Relaxed structures: I41/amd Sn(110) on P6222 NbGe2(0001)

6 cells of Sn(110) on 4 of NbGe2(0001), with [1-10] along [1-100]; the film is strained by +4.0% and +3.8% in the plane and −2.6% along its normal. The learned potential PET-MAD placed the film on the substrate, for up to three pairs of terminations. DFT then relaxed up to 6 Å on each side of the interface, with the rest of the substrate held and the rest of the film rigid, and the same atoms of each slab alone.

The interface (Ge48Nb24Sn36), relaxed in r2SCAN+rVV10:
108
Lattice="0 8.5856 0 -9.9138 0 0 0 0 38.4" pbc="T T F"
Ge -9.908 1.468 7.378
Ge -4.951 1.468 7.378
Ge -7.456 2.823 7.37
Ge -2.499 2.823 7.37
Ge -7.429 5.761 7.378
Ge -2.472 5.761 7.378
Ge -4.977 7.116 7.37
Ge -0.02 7.116 7.37
Nb -7.435 0 7.602
Nb -2.478 0 7.602
Nb -4.956 4.293 7.602
Nb 0.001 4.293 7.602
Ge -6.154 0.718 9.706
Ge -1.197 0.718 9.706
Ge -6.245 3.57 9.699
Ge -1.288 3.57 9.699
Ge -8.632 5.01 9.706
Ge -3.676 5.01 9.706
Ge -8.724 7.862 9.699
Ge -3.767 7.862 9.699
Nb -8.678 2.145 9.753
Nb -3.721 2.145 9.753
Nb -6.2 6.438 9.753
Nb -1.243 6.438 9.753
Ge -8.7 0.701 11.97
Ge -3.743 0.701 11.97
Nb -6.196 2.146 11.97
Nb -1.239 2.146 11.97
Ge -8.649 3.592 11.97
Ge -3.692 3.592 11.97
Ge -6.222 4.994 11.97
Ge -1.265 4.994 11.97
Nb -8.675 6.439 11.97
Nb -3.718 6.439 11.97
Ge -6.171 7.885 11.97
Ge -1.214 7.885 11.97
Ge -0.001 1.411 14.235
Ge -2.486 2.878 14.239
Nb -4.957 4.294 14.224
Nb -0.001 4.291 14.22
Ge -2.494 5.697 14.243
Ge -9.903 7.175 14.238
Nb -7.434 8.584 14.222
Nb -2.48 8.583 14.222
Ge -4.966 1.406 14.255
Ge -7.423 2.884 14.25
Ge -7.436 5.703 14.251
Ge -4.956 7.174 14.253
Ge -6.168 0.647 16.518
Ge -1.208 0.691 16.469
Nb -8.67 2.131 16.491
Nb -3.723 2.151 16.512
Ge -6.223 3.627 16.516
Ge -1.274 3.597 16.464
Ge -8.635 4.954 16.506
Ge -3.7 4.969 16.52
Nb -6.195 6.429 16.524
Nb -1.238 6.438 16.477
Ge -8.696 7.9 16.498
Ge -3.753 7.914 16.511
Nb -6.202 2.14 18.617
Nb -1.232 2.15 18.618
Nb -8.76 6.425 18.634
Nb -3.622 6.457 18.648
Ge -1.22 4.912 18.74
Ge -8.638 0.654 18.844
Ge -3.699 0.666 18.843
Ge -8.688 3.6 18.829
Ge -1.234 7.958 18.762
Ge -3.752 3.631 18.887
Ge -6.19 4.968 18.947
Ge -6.229 7.891 18.912
Sn -1.204 6.414 20.999
Sn -9.569 2.014 21.105
Sn -2.824 2.17 21.128
Sn -7.727 6.277 21.228
Sn -4.646 6.359 21.251
Sn -6.171 2.207 21.387
Sn -8.396 4.006 23.051
Sn -1.665 4.224 23.097
Sn -6.642 8.383 23.084
Sn -0.175 8.384 23.082
Sn -3.458 8.546 23.101
Sn -4.93 4.185 23.25
Sn -7.709 1.915 25.165
Sn -4.369 1.911 25.213
Sn -1.104 1.907 25.154
Sn -9.354 6.216 25.152
Sn -6.133 6.227 25.168
Sn -2.757 6.213 25.157
Sn -6.842 4.046 27.165
Sn -3.538 4.046 27.165
Sn -0.233 4.046 27.165
Sn -8.494 8.338 27.165
Sn -5.19 8.338 27.165
Sn -1.885 8.338 27.165
Sn -9.312 1.901 29.239
Sn -6.008 1.901 29.239
Sn -2.703 1.901 29.239
Sn -7.66 6.194 29.239
Sn -4.355 6.194 29.239
Sn -1.051 6.194 29.239
Sn -8.462 4.036 31.13
Sn -5.158 4.036 31.13
Sn -1.853 4.036 31.13
Sn -6.81 8.329 31.13
Sn -3.506 8.329 31.13
Sn -0.201 8.329 31.13

The strained slab of I41/amd Sn(110) alone (Sn36), relaxed in r2SCAN+rVV10:
36
Lattice="0 8.5856 0 -9.9138 0 0 0 0 23.04" pbc="T T F"
Sn -8.302 1.135 6.627
Sn -4.998 1.135 6.627
Sn -1.693 1.135 6.627
Sn -6.65 5.427 6.627
Sn -3.345 5.427 6.627
Sn -0.041 5.427 6.627
Sn -8.295 3.513 8.442
Sn -4.99 3.513 8.442
Sn -1.685 3.513 8.442
Sn -6.642 7.806 8.442
Sn -3.338 7.806 8.442
Sn -0.033 7.806 8.442
Sn -6.845 1.53 10.518
Sn -3.541 1.53 10.518
Sn -0.236 1.53 10.518
Sn -8.498 5.823 10.518
Sn -5.193 5.823 10.518
Sn -1.888 5.823 10.518
Sn -9.887 3.875 12.487
Sn -6.583 3.875 12.487
Sn -3.278 3.875 12.487
Sn -8.235 8.168 12.487
Sn -4.93 8.168 12.487
Sn -1.626 8.168 12.487
Sn -9.053 1.731 14.561
Sn -5.748 1.731 14.561
Sn -2.444 1.731 14.561
Sn -7.401 6.024 14.561
Sn -4.096 6.024 14.561
Sn -0.791 6.024 14.561
Sn -8.203 3.866 16.452
Sn -4.898 3.866 16.452
Sn -1.594 3.866 16.452
Sn -9.855 8.159 16.452
Sn -6.551 8.159 16.452
Sn -3.246 8.159 16.452
